Relaxed surfaces of PtAlBe4 (F-43m)

Miller indices refer to the conventional cell with roughly a = 6.1 Å. A slab's termination, or an adsorbate's site, needn't be the most stable one. Unless it was free, the lattice is the bulk crystal's, which may come from another functional.

A (111) slab (4 Al, 16 Be and 4 Pt atoms), relaxed in r2SCAN with the first 8 atoms held:
24
Lattice="4.374 0 0 -2.187 3.788 0 0 0 27.1634" pbc="T T F"
Be 2.187 1.263 11.136
Pt 0 2.525 11.574
Be 1.1 0.635 12.911
Be 3.274 0.635 12.911
Be 2.187 2.518 12.911
Al 0 2.525 14.253
Be 0 0 14.707
Pt 2.187 1.263 15.145
Al 2.187 1.263 7.145
Be 0 2.525 7.524
Pt 0 0 8.079
Be -1.082 1.9 9.319
Be 1.082 1.9 9.319
Be 0 3.775 9.319
Al 0 0 10.653
Be 0 1.265 16.486
Be -1.092 3.156 16.486
Be 1.092 3.156 16.486
Al 2.187 1.263 17.948
Be 0 2.525 18.323
Pt 0 0 18.559
Be 2.187 0.007 20.091
Be 1.1 1.89 20.091
Be 3.274 1.89 20.091

A (110) slab (5 Al, 20 Be and 5 Pt atoms), relaxed in r2SCAN:
30
Lattice="4.374 0 0 0 6.1857 0 0 0 25.1421" pbc="T T F"
Be 0 2.486 7.291
Al 0 4.713 8.005
Be 1.075 0.804 8.151
Be 3.299 0.804 8.151
Pt 2.187 3.021 8.361
Be 2.187 5.38 9.148
Be 0 2.286 9.353
Al 2.187 1.472 10.335
Be 1.094 3.867 10.353
Be 3.28 3.867 10.353
Pt 0 6.161 10.496
Be 2.187 5.401 11.446
Be 0 2.305 11.493
Be 1.103 0.759 12.571
Be 3.271 0.759 12.571
Pt 2.187 3.077 12.571
Al 0 4.604 12.571
Be 0 2.305 13.649
Be 2.187 5.401 13.696
Pt 0 6.161 14.646
Al 2.187 1.472 14.807
Be 1.094 3.867 14.789
Be 3.28 3.867 14.789
Be 0 2.286 15.789
Be 2.187 5.38 15.994
Pt 2.187 3.021 16.781
Be 1.075 0.804 16.991
Be 3.299 0.804 16.991
Al 0 4.713 17.137
Be 0 2.486 17.851

A (100) slab (10 Al, 40 Be and 10 Pt atoms), relaxed in r2SCAN:
60
Lattice="6.1857 0 0 0 6.1857 0 0 0 29.6843" pbc="T T F"
Al 4.639 1.546 7.156
Be 2.388 0.845 7.842
Be 0.705 2.248 7.842
Be 5.34 3.798 7.842
Be 3.938 5.481 7.842
Pt 6.163 0.023 8.808
Pt 3.116 3.07 8.808
Be 0.799 3.892 9.271
Be 2.294 5.387 9.271
Be 3.871 0.778 9.44
Be 5.407 2.314 9.44
Al 1.546 1.546 10.109
Al 4.639 4.639 10.11
Be 2.309 3.876 10.934
Be 0.784 5.402 10.934
Be 5.416 0.77 10.982
Be 3.863 2.323 10.982
Pt 3.094 0.002 11.786
Pt 6.184 3.091 11.786
Be 0.788 0.781 12.509
Be 2.305 2.311 12.509
Be 3.874 3.88 12.511
Be 5.405 5.398 12.511
Al 4.639 1.546 13.284
Al 1.546 4.639 13.262
Be 2.313 0.781 14.065
Be 0.78 2.312 14.065
Be 5.406 3.872 14.065
Be 3.873 5.406 14.065
Pt 0.01 0 14.842
Pt 3.083 3.093 14.842
Be 3.873 0.779 15.619
Be 5.406 2.313 15.619
Be 0.78 3.873 15.619
Be 2.313 5.405 15.619
Al 1.546 1.546 16.422
Al 4.639 4.639 16.401
Be 5.405 0.788 17.174
Be 3.874 2.305 17.174
Be 2.305 3.874 17.175
Be 0.788 5.404 17.175
Pt 6.184 3.095 17.898
Pt 3.094 6.184 17.898
Be 3.863 3.863 18.702
Be 5.416 5.416 18.702
Be 0.784 0.783 18.751
Be 2.309 2.309 18.751
Al 4.639 1.546 19.575
Al 1.546 4.639 19.575
Be 5.407 3.871 20.244
Be 3.871 5.407 20.244
Be 2.294 0.799 20.413
Be 0.799 2.294 20.413
Pt 3.116 3.116 20.876
Pt 6.163 6.163 20.876
Be 3.938 0.705 21.842
Be 5.34 2.388 21.842
Be 0.705 3.938 21.842
Be 2.388 5.341 21.842
Al 4.639 4.639 22.528

A (331) slab (8 Al, 32 Be and 8 Pt atoms), relaxed in r2SCAN with the first 19 atoms held:
48
Lattice="4.374 0 0 2.187 9.5328 0 0 0 26.2699" pbc="T T F"
Pt 4.374 1.003 10.828
Be 4.374 3.509 11.367
Be 3.287 8.283 11.359
Be 5.461 8.283 11.359
Al 4.374 6.021 11.892
Be 2.187 0.496 12.064
Pt 2.187 4.516 12.247
Be 1.087 2.262 12.778
Be 3.287 2.262 12.778
Be 2.187 7.021 12.786
Al 0 0 13.311
Be 4.374 4.008 13.483
Pt 4.374 8.028 13.666
Be 2.187 1.001 14.205
Be 3.274 5.774 14.197
Be 5.474 5.774 14.197
Al 2.187 3.512 14.73
Be 2.187 7.52 14.903
Pt 4.374 2.007 15.085
Be 4.374 2.754 7.24
Al 4.374 5.049 7.724
Pt 2.187 3.548 8.15
Be 1.071 1.274 8.433
Be 3.303 1.274 8.433
Be 2.187 6.024 8.523
Al 2.187 8.536 8.854
Be 4.374 2.999 9.286
Pt 4.374 6.962 9.536
Be 4.374 9.469 9.801
Be 1.106 4.765 9.973
Be 3.268 4.765 9.973
Al 2.187 2.431 10.413
Be 2.187 6.534 10.641
Be 4.374 4.532 15.636
Be 3.277 9.313 15.644
Be 5.471 9.313 15.645
Al 4.374 6.983 16.202
Pt 2.187 5.525 16.378
Be 2.187 1.532 16.47
Be 1.071 3.293 17.049
Be 3.304 3.293 17.049
Be 2.187 7.996 16.991
Pt 4.374 8.954 17.743
Al 4.374 1.093 17.752
Be 4.374 5.065 17.755
Be 3.3 6.817 18.447
Be 5.448 6.817 18.447
Be 2.187 8.6 18.96
